Relaxed surfaces of Ba2Zr5O9 (P4/mmm)

Miller indices refer to the conventional cell with roughly a = 4.3 Å, c = 13.0 Å. A slab's termination, or an adsorbate's site, needn't be the most stable one. Unless it was free, the lattice is the bulk crystal's, which may come from another functional.

A (001) slab (2 Ba, 9 O and 5 Zr atoms), relaxed in r2SCAN with the first 5 atoms held:
16
Lattice="4.2564 0 0 0 4.2564 0 0 0 26.5447" pbc="T T F"
O 2.128 0 12.117
O 0 2.128 12.117
Zr 2.128 2.128 12.117
Ba 0 0 14.241
O 2.128 2.128 14.201
O 2.128 0 8.014
O 0 2.128 8.014
Zr 2.128 2.128 8.039
Ba 0 0 9.912
O 2.128 2.128 10.003
Zr 2.128 2.128 16.305
O 2.128 0 16.358
O 0 2.128 16.358
Zr 2.128 0 18.559
Zr 0 2.128 18.559
O 0 0 18.874

A (101) slab (12 Ba, 54 O and 30 Zr atoms), relaxed in r2SCAN:
96
Lattice="8.5128 0 0 0 13.7327 0 0 0 27.9404" pbc="T T F"
Zr 0.007 7.195 7.87
O 2.138 0.563 8.235
O 4.269 9.333 8.41
O 0.008 9.097 8.475
Zr 2.28 9.221 8.737
Zr 6.247 9.227 8.736
Ba 0.147 2.138 8.804
Ba 4.09 2.176 8.794
O 6.407 4.041 9.226
O 2.109 3.954 9.277
O 2.02 11.07 9.469
O 6.515 11.075 9.512
Zr 2.2 5.989 9.59
Zr 6.275 6.017 9.589
O 4.238 6.115 9.733
O 8.505 6.214 9.711
Zr 2.127 13.161 9.82
O 4.299 13.142 10.029
O 8.478 13.268 10.04
O 6.351 1.387 10.214
Zr 6.392 13.039 10.159
O 2.229 8.325 10.481
O 6.276 8.31 10.456
O 2.157 1.319 10.856
Zr 6.382 3.248 11.217
O 4.258 3.335 11.235
O 8.504 3.315 11.235
Ba 0.066 10.453 11.259
Zr 2.125 3.322 11.374
Ba 4.205 10.508 11.362
Zr 0.007 5.569 11.824
Zr 4.241 5.553 11.879
O 2.129 12.467 12.007
O 6.392 12.621 12.056
Zr 6.378 7.748 12.545
O 0.01 7.772 12.474
O 4.247 7.742 12.55
Zr 2.138 7.771 12.602
Ba 0.088 0.722 12.703
Ba 4.172 0.727 12.713
O 2.139 9.793 13.181
O 6.376 9.796 13.193
O 6.373 2.596 13.256
O 2.138 2.701 13.398
O 0.002 4.9 13.932
Zr 6.385 4.853 13.916
Zr 2.126 11.773 13.896
Zr 2.129 4.922 14.024
O 4.258 4.875 14.008
Zr 6.382 11.735 14.045
O 0.002 11.751 13.985
O 4.258 11.756 13.955
O 6.395 7.074 14.543
O 2.116 7.179 14.684
O 2.119 13.712 14.747
O 6.396 13.715 14.759
Ba 8.429 9.047 15.227
Ba 4.345 9.053 15.237
Zr 6.395 2.004 15.339
Zr 2.122 2.027 15.396
O 8.504 2.033 15.39
O 4.267 2.003 15.466
O 2.136 10.887 15.885
O 6.385 11.041 15.934
Zr 4.263 4.206 16.116
Zr 8.497 4.222 16.062
Zr 6.381 6.452 16.566
Ba 8.461 13 16.578
O 0.002 6.44 16.705
Zr 2.125 6.527 16.723
O 4.248 6.46 16.705
Ba 4.322 13.055 16.681
O 6.413 8.456 17.084
O 6.485 1.45 17.46
O 2.019 1.465 17.484
O 2.095 8.388 17.727
Zr 2.135 10.469 17.781
O 4.221 10.239 17.901
O 0.043 10.366 17.912
Zr 6.383 10.347 18.12
O 4.248 3.561 18.229
O 8.494 3.66 18.208
Zr 6.457 3.786 18.35
Zr 2.018 3.758 18.352
O 2.259 12.432 18.428
O 6.277 12.438 18.471
O 2.151 5.734 18.715
O 6.365 5.821 18.663
Ba 4.404 7.637 19.136
Ba 8.347 7.599 19.146
Zr 1.991 0.548 19.204
Zr 6.536 0.554 19.203
O 0.013 0.442 19.53
O 4.265 0.678 19.466
O 6.395 9.212 19.705
Zr 4.263 2.58 20.071

A (201) slab (10 Ba, 45 O and 25 Zr atoms), relaxed in r2SCAN with the first 32 atoms held:
80
Lattice="4.2564 0 0 0 26.4574 0 0 0 25.9757" pbc="T T F"
O 2.128 3.477 11.021
Zr 2.128 16.645 11.011
O 0 16.706 11.021
O 0 5.758 11.393
Zr 2.128 5.758 11.393
Zr 0 18.987 11.393
O 2.128 8.04 11.764
O 0 21.269 11.764
Zr 2.128 21.329 11.774
Ba 0 10.105 12.101
O 2.128 23.373 12.107
O 2.128 12.202 12.443
O 0 25.43 12.443
Zr 2.128 25.43 12.443
O 2.128 1.03 12.778
Ba 0 14.298 12.785
O 0 3.134 13.121
Zr 2.128 3.074 13.111
O 2.128 16.363 13.121
Zr 0 5.416 13.493
O 0 18.645 13.493
Zr 2.128 18.645 13.493
O 0 7.698 13.865
Zr 2.128 7.758 13.875
O 2.128 20.926 13.865
O 2.128 9.802 14.208
Ba 0 22.991 14.201
O 0 11.859 14.543
Zr 2.128 11.859 14.543
O 2.128 25.088 14.543
Ba 0 0.727 14.885
O 2.128 13.916 14.879
Ba 0 11.075 8.138
O 2.128 24.04 8.246
O 2.128 12.783 8.3
O 0 26.096 8.428
Zr 2.128 25.957 8.486
O 2.128 1.771 8.748
O 0 4.102 8.661
Ba 0 15.212 8.741
O 2.128 16.985 8.899
Zr 2.128 3.684 8.991
Zr 2.128 19.109 8.964
O 0 19.113 9.184
Zr 0 6.159 9.278
Ba 0 23.087 9.295
O 0 8.441 9.451
Zr 2.128 8.336 9.749
O 2.128 21.027 9.734
O 2.128 10.446 9.919
Zr 2.128 12.564 10.343
O 0 12.52 10.361
O 2.128 25.958 10.454
Ba 0 1.259 10.676
O 2.128 14.593 10.681
O 0 16.037 15.245
Zr 2.128 15.986 15.189
O 2.128 2.792 15.294
O 0 5.079 15.656
Zr 2.128 5.076 15.668
O 0 20.521 15.925
Zr 2.128 20.732 15.945
O 2.128 7.434 16.043
Zr 0 18.313 15.951
Ba 0 9.639 16.215
O 2.128 22.751 16.199
O 2.128 11.427 16.544
O 0 24.827 16.505
Zr 2.128 24.789 16.472
O 2.128 0.414 16.817
Ba 0 13.702 16.835
O 2.128 19.165 17.224
Zr 2.128 2.374 17.271
O 2.128 15.343 17.313
O 0 2.563 17.659
Zr 0 4.759 17.786
Zr 2.128 6.95 17.975
Zr 2.128 17.252 17.962
O 0 17.432 17.962
O 0 6.951 18.298

A (201) slab (10 Ba, 45 O and 25 Zr atoms), relaxed in r2SCAN with the first 32 atoms held:
80
Lattice="4.2564 0 0 0 26.4574 0 0 0 26.6442" pbc="T T F"
O 0 5.758 11.393
Zr 2.128 5.758 11.393
Zr 0 18.987 11.393
O 2.128 8.04 11.764
O 0 21.269 11.764
Zr 2.128 21.329 11.774
Ba 0 10.105 12.101
O 2.128 23.373 12.107
O 2.128 12.202 12.443
O 0 25.43 12.443
Zr 2.128 25.43 12.443
O 2.128 1.03 12.778
Ba 0 14.298 12.785
O 0 3.134 13.121
Zr 2.128 3.074 13.111
O 2.128 16.363 13.121
Zr 0 5.416 13.493
O 0 18.645 13.493
Zr 2.128 18.645 13.493
O 0 7.698 13.865
Zr 2.128 7.758 13.875
O 2.128 20.926 13.865
O 2.128 9.802 14.208
Ba 0 22.991 14.201
O 0 11.859 14.543
Zr 2.128 11.859 14.543
O 2.128 25.088 14.543
Ba 0 0.727 14.885
O 2.128 13.916 14.879
O 2.128 2.792 15.222
O 0 16.021 15.222
Zr 2.128 15.96 15.212
Ba 0 11.114 8.154
O 2.128 12.784 8.299
O 0 4.17 8.624
Ba 0 15.397 8.752
O 2.128 1.853 8.92
O 2.128 17.156 8.924
Zr 2.128 3.73 8.979
Zr 2.128 19.287 8.982
O 0 19.236 9.21
Zr 0 6.2 9.283
O 0 8.481 9.495
O 2.128 21.241 9.729
Zr 2.128 8.381 9.761
O 2.128 10.484 9.936
Ba 0 23.678 10.194
Zr 2.128 12.643 10.323
O 0 12.559 10.382
O 2.128 25.493 10.422
Ba 0 1.165 10.458
O 2.128 14.666 10.669
O 2.128 3.568 11.012
O 0 16.734 10.986
Zr 2.128 16.772 11.05
O 0 5.075 15.641
Zr 2.128 5.094 15.645
Zr 0 18.298 15.933
O 0 20.514 15.923
Zr 2.128 20.726 15.944
O 2.128 7.377 16.013
Ba 0 9.253 16.238
O 2.128 22.751 16.175
O 0 24.817 16.506
Zr 2.128 24.792 16.473
O 2.128 11.646 16.727
O 2.128 0.421 16.778
Ba 0 13.784 16.908
Zr 2.128 2.393 17.226
O 2.128 19.16 17.229
O 2.128 15.331 17.335
O 0 2.549 17.596
Zr 0 4.741 17.757
Zr 2.128 6.962 18.028
Zr 2.128 17.26 17.971
O 0 17.411 17.953
O 2.128 9.179 18.209
O 0 6.928 18.28
Zr 2.128 11.037 18.558
O 0 11.407 18.794

A (001) slab (2 Ba, 9 O and 5 Zr atoms), relaxed in r2SCAN with the first 5 atoms held:
16
Lattice="4.2564 0 0 0 4.2564 0 0 0 26.8257" pbc="T T F"
Ba 0 0 12.149
O 2.128 2.128 12.109
O 2.128 0 14.241
O 0 2.128 14.241
Zr 2.128 2.128 14.18
O 2.128 2.128 7.94
Ba 0 0 8.107
O 2.128 0 9.996
O 0 2.128 9.996
Zr 2.128 2.128 9.963
O 0 0 16.515
Zr 2.128 0 16.594
Zr 0 2.128 16.594
O 2.128 0 18.786
O 0 2.128 18.786
Zr 2.128 2.128 18.966

A (211) slab (12 Ba, 54 O and 30 Zr atoms), relaxed in r2SCAN with the first 37 atoms held:
96
Lattice="9.5176 0 0 -3.807 13.1944 0 0 0 28.0435" pbc="T T F"
O 2.855 4.996 12.001
O 0.952 11.818 11.968
Ba 7.614 2.926 12.303
O 5.711 9.709 12.276
Zr 0.952 9.769 12.267
O 2.855 0.824 12.609
Zr 5.711 7.421 12.609
O 5.711 5.134 12.943
Ba 3.807 11.916 12.916
Zr 0.952 5.073 12.951
O -0.952 9.846 13.217
O 0.952 3.024 13.25
Zr 0.952 0.961 13.551
O 5.711 0.961 13.551
Zr -0.952 7.558 13.551
O 3.807 7.558 13.551
O -0.952 5.271 13.884
O -2.855 12.093 13.852
Ba 3.807 3.201 14.186
Zr -2.855 10.044 14.15
O 1.904 9.983 14.159
O 8.566 1.098 14.493
Zr 1.904 7.696 14.493
Zr 6.662 5.348 14.835
O 1.904 5.408 14.826
Ba 0 12.191 14.799
O 6.662 3.298 15.134
O 4.759 10.12 15.101
O 1.904 1.236 15.434
Zr 6.662 1.236 15.434
O 0 7.833 15.434
Zr 4.759 7.833 15.434
O 2.855 12.368 15.735
O 4.759 5.546 15.768
O -1.904 10.258 16.043
Zr 2.855 10.318 16.034
Ba 0 3.475 16.07
O 5.422 6.603 8.079
O 6.967 0.15 8.336
Zr 3.492 6.649 8.607
Ba 5.394 2.218 8.664
O 3.588 8.786 8.748
Ba 1.93 11.048 9.075
O 3.713 4.644 9.23
O -0.678 2.433 9.255
Zr -1.016 4.423 9.393
Zr 6.622 7.13 9.519
O 6.535 9.105 9.545
O 1.797 6.856 9.748
Zr 8.239 0.417 9.777
O 3.883 0.566 9.809
O 6.662 4.605 9.963
O 4.695 11.592 10.136
Zr 4.667 9.503 10.29
O 0.062 9.426 10.369
Zr -0.003 7.365 10.504
Ba 1.963 2.592 10.563
O 6.733 0.793 10.965
O 0.007 4.796 10.989
Ba -1.928 11.263 10.985
Zr 4.687 4.848 11.054
O 2.836 9.608 11.339
O 4.713 2.794 11.41
O 0.091 0.739 11.604
O -1.876 7.258 11.57
Zr 2.812 7.274 11.625
Zr 4.683 0.668 11.677
Zr -1.894 7.941 16.396
Ba 5.665 12.54 16.423
O 4.833 1.397 16.545
Zr 2.895 5.617 16.776
O 7.644 5.655 16.765
O 2.937 3.545 16.987
O 0.955 10.476 17.065
O 7.835 1.327 17.162
Zr 2.716 1.497 17.223
Zr 0.966 8.251 17.345
O 5.733 8.149 17.401
O -0.733 12.691 17.702
O 1.067 6.099 17.777
Zr -1.019 10.625 17.831
O 3.979 10.573 18.005
O 0.946 1.591 18.12
Ba 5.693 3.992 18.155
Zr -0.807 5.784 18.501
O 3.877 6.229 18.484
Ba 1.997 12.815 18.493
O -0.927 3.786 18.64
Zr 3.956 8.219 18.56
Zr 8.418 1.75 19.009
Zr 6.823 8.209 19.26
O -2.354 10.287 19.403
Zr 5.255 11.082 19.428
O 6.532 1.936 19.467
O 4.661 12.96 19.651
O 7.329 6.366 19.809

A (107) slab (14 Ba, 63 O and 35 Zr atoms), relaxed in r2SCAN with the first 41 atoms held:
112
Lattice="4.2564 0 0 0 32.53 0 0 0 27.5872" pbc="T T F"
O 0 3.291 11.762
Zr 2.128 3.291 11.762
O 0 19.556 11.762
Zr 2.128 19.556 11.762
O 2.128 8.026 11.963
O 0 12.781 12.207
Zr 2.128 12.756 12.151
O 2.128 24.382 12.171
Ba 0 29.121 12.379
O 2.128 1.342 12.616
Zr 0 17.607 12.616
Ba 0 6.093 12.854
O 0 22.433 13.025
O 2.128 10.831 13.061
Zr 2.128 22.458 13.081
O 2.128 27.188 13.27
O 0 15.658 13.47
Zr 2.128 15.658 13.47
O 0 31.923 13.47
Zr 2.128 31.923 13.47
O 2.128 4.128 13.671
O 0 8.882 13.916
Zr 2.128 8.857 13.859
O 2.128 20.484 13.879
Ba 0 25.222 14.087
Zr 0 13.708 14.325
O 2.128 29.973 14.325
Ba 0 2.195 14.562
O 0 18.535 14.733
O 2.128 6.933 14.77
Zr 2.128 18.559 14.79
O 2.128 23.289 14.978
O 0 11.759 15.179
Zr 2.128 11.759 15.179
O 0 28.024 15.179
Zr 2.128 28.024 15.179
O 2.128 0.229 15.38
O 0 4.983 15.624
Zr 2.128 4.959 15.568
O 2.128 16.585 15.588
Ba 0 21.324 15.795
O 0 1.859 7.701
Zr 2.128 1.547 8.048
O 0 27.296 8.089
O 0 11.21 8.158
O 2.128 22.317 8.255
O 2.128 5.928 8.397
Zr 2.128 27.623 8.429
Zr 2.128 10.898 8.498
Zr 2.128 20.375 8.683
O 2.128 15.325 8.754
O 0 20.486 8.946
O 2.128 32.366 8.852
Ba 0 4.607 8.99
O 2.128 9.196 9.319
Zr 0 25.553 9.279
Ba 0 13.986 9.526
Zr 2.128 30.383 9.635
O 2.128 2.521 9.698
O 2.128 18.606 9.807
O 0 30.535 9.769
Zr 2.128 23.432 9.868
Zr 2.128 7.094 9.957
O 2.128 11.966 10.102
O 0 23.514 10.063
O 0 7.121 10.185
Zr 2.128 16.585 10.206
O 2.128 28.37 10.396
O 0 16.626 10.637
Ba 0 0.461 10.819
Zr 0 21.487 10.864
O 2.128 5.215 11.037
Ba 0 9.802 11.269
Zr 2.128 26.318 11.34
O 0 26.408 11.301
O 2.128 14.748 11.455
O 2.128 31.023 11.616
O 2.128 26.091 15.961
Zr 0 9.794 16.057
Ba 0 30.912 16.128
O 2.128 2.919 16.424
O 0 14.611 16.449
Zr 2.128 14.754 16.547
O 2.128 19.745 16.606
O 0 7.766 16.865
O 0 24.162 16.877
Zr 2.128 24.203 16.895
Zr 2.128 7.812 17.025
O 2.128 12.668 17.263
O 2.128 28.638 17.284
Zr 2.128 1.02 17.369
O 0 0.846 17.52
Zr 0 5.757 17.662
Ba 0 26.848 17.869
O 2.128 31.43 17.945
O 2.128 22.422 18.046
O 0 10.868 18.101
Ba 0 17.331 18.066
Zr 2.128 10.7 18.266
Zr 2.128 3.782 18.432
O 2.128 15.268 18.472
Zr 2.128 20.235 18.5
O 2.128 8.805 18.744
O 0 20.591 18.683
O 2.128 25.174 18.7
O 0 3.96 18.847
Ba 0 13.475 18.857
Zr 2.128 29.801 18.865
O 2.128 18.423 19.124
O 0 29.463 19.113
Zr 0 1.933 19.377
Ba 0 23.245 19.388

A (112) slab (8 Ba, 36 O and 20 Zr atoms), relaxed in r2SCAN:
64
Lattice="6.0195 0 0 0 14.3772 0 0 0 26.733" pbc="T T F"
Zr 2.945 6.436 8.273
O 3.316 10.298 8.321
Ba 5.79 9.964 8.352
O 0.99 12.261 8.476
Zr 6.001 2.748 8.576
O 4.499 7.402 8.882
O 1.422 7.477 8.867
O 2.99 4.741 9.215
Zr 2.674 11.798 9.348
O 1.449 1.966 9.643
O 4.531 1.968 9.65
O 3.138 13.692 10.18
Ba 5.905 13.753 10.222
Zr 5.994 6.843 10.27
Zr 1.451 4.065 10.569
Zr 4.501 4.057 10.59
O 4.706 11.302 10.562
Zr 2.978 1.197 10.938
O 1.698 11.021 10.929
Ba 3 8.726 11.121
O 5.95 8.631 11.206
O 4.47 6.123 11.536
O 1.512 6.153 11.529
O 5.996 3.416 11.996
Zr 5.925 10.607 12.027
O 1.487 0.691 12.363
O 4.473 0.707 12.412
O 0.021 12.506 12.904
Ba 2.985 12.535 12.905
Zr 2.991 5.528 12.967
O 4.316 10.065 13.214
Zr 1.485 2.787 13.363
Zr 4.495 2.769 13.37
O 1.306 9.868 13.519
Zr 6 0.028 13.766
O 3.03 7.427 13.829
Ba 5.995 7.399 13.828
O 1.463 4.849 14.321
O 4.497 4.866 14.37
O 2.986 2.14 14.737
Zr 2.915 9.327 14.706
O 1.46 13.811 15.197
O 4.522 13.781 15.204
O 2.94 11.303 15.527
Ba 6.01 11.208 15.612
Zr 5.987 4.359 15.795
O 4.708 8.912 15.804
Zr 1.492 1.5 16.143
Zr 4.461 1.491 16.164
O 1.697 8.632 16.171
Ba 2.895 6.181 16.511
Zr 2.985 13.091 16.463
O 0.128 6.242 16.553
O 1.522 3.589 17.083
O 4.459 3.591 17.09
Zr 5.684 8.135 17.385
O 6 0.815 17.518
O 1.49 12.532 17.851
O 4.432 12.457 17.866
Zr 2.991 2.809 18.157
O 4 7.672 18.257
O 0.307 9.636 18.411
Ba 2.78 9.969 18.381
Zr 5.955 13.498 18.46

A (214) slab (14 Ba, 63 O and 35 Zr atoms), relaxed in r2SCAN with the first 46 atoms held:
112
Lattice="9.5176 0 0 3.807 15.1144 0 0 0 29.0692" pbc="T T F"
O 1.904 4.315 12.353
Zr 6.662 4.315 12.353
Zr 3.807 11.872 12.353
Ba 3.807 2 12.601
O 10.469 9.396 12.696
O 9.518 14.828 12.833
Zr 4.759 14.881 12.802
O 2.855 7.075 12.948
O 4.759 4.795 13.175
Zr 6.662 12.352 13.175
O 11.421 12.352 13.175
O 6.662 2.515 13.403
Zr 8.566 9.822 13.549
O 3.807 9.875 13.518
O 8.566 0.193 13.655
Ba 5.711 7.589 13.749
Zr 2.855 5.274 13.998
O 7.614 5.274 13.998
Zr 9.518 12.831 13.998
Ba 9.518 2.959 14.246
O 6.662 10.355 14.34
Zr 6.662 0.726 14.446
O 1.904 0.673 14.477
O 8.566 8.034 14.592
O 10.469 5.754 14.82
O 7.614 13.311 14.82
Zr 12.373 13.311 14.82
O 2.855 3.474 15.048
Zr 4.759 10.781 15.193
O 9.518 10.834 15.162
O 4.759 1.152 15.3
Ba 11.421 8.548 15.394
O 3.807 6.233 15.642
Zr 8.566 6.233 15.642
Zr 5.711 13.79 15.642
Ba 5.711 3.918 15.89
O 2.855 11.314 15.984
O 7.614 1.632 16.122
Zr 2.855 1.685 16.091
O 4.759 8.993 16.236
O 6.662 6.713 16.464
O 3.807 14.27 16.464
Zr 8.566 14.27 16.464
O 8.566 4.432 16.692
Zr 10.469 11.74 16.837
O 5.711 11.793 16.806
O 12.188 10.629 8.542
O 12.351 14.476 8.565
O 4.679 12.312 8.985
Ba 5.45 14.706 9.098
Zr 10.893 9.291 9.205
Zr 4.475 2.577 9.39
Zr 12.229 12.803 9.374
O 9.696 1.903 9.484
O 2.745 3.414 9.734
O 7.57 12.884 9.689
Zr 4.51 10.489 9.77
O 9.384 10.337 9.876
O 4.644 0.739 10.04
O 11.311 7.691 10.325
Zr 6.533 8.005 10.422
Zr 7.521 11.044 10.396
O 10.418 13.216 10.42
Ba 7.705 0.799 10.633
Zr 0.835 3.155 10.733
O 5.579 3.478 10.69
Ba 3.682 5.759 10.686
O 4.628 8.396 10.801
Zr 8.545 13.998 11.075
O 3.746 13.824 11.189
O 6.531 6.234 11.362
O 5.703 11.298 11.468
O 8.611 3.965 11.557
Zr 10.401 11.35 11.565
O 7.607 8.902 11.774
Zr 2.79 8.934 11.915
O 1.105 1.696 12.03
O 6.67 14.375 11.982
Ba 9.553 6.571 12.216
Ba 7.542 9.667 16.996
O 0.946 2.268 17.056
Zr 4.831 7.179 17.316
O 9.534 7.162 17.328
Zr 11.393 14.745 17.271
Ba 2.069 4.809 17.384
O 8.556 12.341 17.598
Zr 8.422 2.579 17.682
O 3.907 2.542 17.86
O 10.174 10.003 18.116
O 5.713 0.141 18.242
Zr 0.881 0.236 18.19
O 2.891 7.605 18.18
O 4.923 5.244 18.332
O 11.284 12.81 18.442
Zr 6.662 12.671 18.546
Zr 10.546 8.155 18.728
O 5.864 8.053 18.773
Zr 5.305 3.4 19.017
Ba 4.375 10.15 19.002
O 4.782 13.318 19.247
Zr 3.81 0.591 19.3
Ba 7.549 6.332 19.278
O 6.884 10.925 19.382
O 7.281 2.808 19.492
O 1.928 1.064 19.652
Zr 6.872 0.766 19.91
O 7.729 13.812 19.917
Zr 12.447 13.154 20.039
O 9.532 7.564 20.201
Ba 9.375 11.719 20.262
O 12.17 11.336 20.591
O 11.134 14.314 21.042

A (212) slab (12 Ba, 54 O and 30 Zr atoms), relaxed in r2SCAN with the first 39 atoms held:
96
Lattice="9.5176 0 0 1.9035 13.6001 0 0 0 27.2634" pbc="T T F"
O 7.614 6.979 11.538
Zr 2.855 6.92 11.555
O 4.759 2.664 11.804
O 5.711 9.464 11.804
Zr 10.469 9.464 11.804
O 2.855 4.932 12.135
O 3.807 11.95 12.071
Zr 8.566 12.009 12.054
Ba 9.518 0.625 12.399
O 10.469 7.245 12.451
Zr 2.855 2.931 12.718
O 7.614 2.931 12.718
Zr 3.807 9.731 12.718
Ba 5.711 5.237 13.037
O 6.662 12.216 12.985
O 2.855 0.93 13.301
O 3.807 7.511 13.365
Zr 8.566 7.453 13.382
O 0.952 3.197 13.632
O 1.904 9.997 13.632
Zr 6.662 9.997 13.632
Zr 4.759 12.542 13.881
O 9.518 12.483 13.898
O 8.566 5.465 13.962
Ba 5.711 1.157 14.226
O 6.662 7.778 14.279
O 3.807 3.464 14.545
Zr 8.566 3.464 14.545
Zr 9.518 10.264 14.545
O 2.855 12.749 14.812
Ba 1.904 5.77 14.864
O 8.566 1.462 15.129
Zr 4.759 7.985 15.21
O 9.518 8.044 15.193
O 6.662 3.73 15.459
Zr 2.855 10.53 15.459
O 7.614 10.53 15.459
O 5.711 13.016 15.726
Zr 10.469 13.075 15.709
O 1.149 3.828 8.246
Zr 8.218 8.196 8.23
O 3.553 8.46 8.236
Zr 10.252 5.77 8.256
O 2.787 1.439 8.599
Zr 1.689 8.899 8.649
O 1.661 10.863 8.582
O 8.416 6.076 8.87
Ba 9.419 13.07 8.929
Zr 1.029 1.946 9.208
Ba 4.008 3.543 9.16
O 5.77 1.527 9.256
O 4.598 11.003 9.462
Zr 4.821 9.027 9.622
O 1.804 6.498 9.678
O 2.492 13.548 9.707
O 9.421 8.833 9.862
O 8.594 2.275 10.028
Zr 6.627 6.389 9.95
O 7.729 11.448 10.229
Zr 2.8 11.602 10.176
O 6.402 4.405 10.304
Ba 5.8 13.425 10.325
O 4.683 6.944 10.471
Zr 6.681 2.351 10.809
Zr 7.596 9.418 10.8
O 1.771 2.533 10.955
O 10.469 11.618 11.204
Ba 9.454 4.593 11.383
O 6.848 0.38 11.551
Ba 2.01 1.707 15.792
O 4.702 5.992 15.777
O 2.877 8.297 16.207
Zr 4.865 4.041 16.484
O 9.492 3.996 16.457
Zr 5.754 10.623 16.528
Ba 7.48 6.553 16.729
O 8.597 13.325 16.845
O 4.971 1.933 16.854
Zr 10.433 8.546 17.119
O 5.655 8.575 17.06
O 2.819 4.136 17.268
Zr 8.555 11.122 17.334
O 3.935 11.188 17.309
Zr 6.529 13.594 17.42
O 0.149 0.167 17.618
Ba 7.504 2.326 17.742
O 0.977 6.455 17.808
O 8.719 9.195 17.896
Zr 1.08 4.445 18.006
O 6.017 4.625 17.966
Zr 2.267 11.362 18.316
O 3.028 0.57 18.547
Ba 3.866 7.559 18.494
O 2.047 9.417 18.72
Zr 1.191 0.946 19.045
O 0.477 2.877 19.184
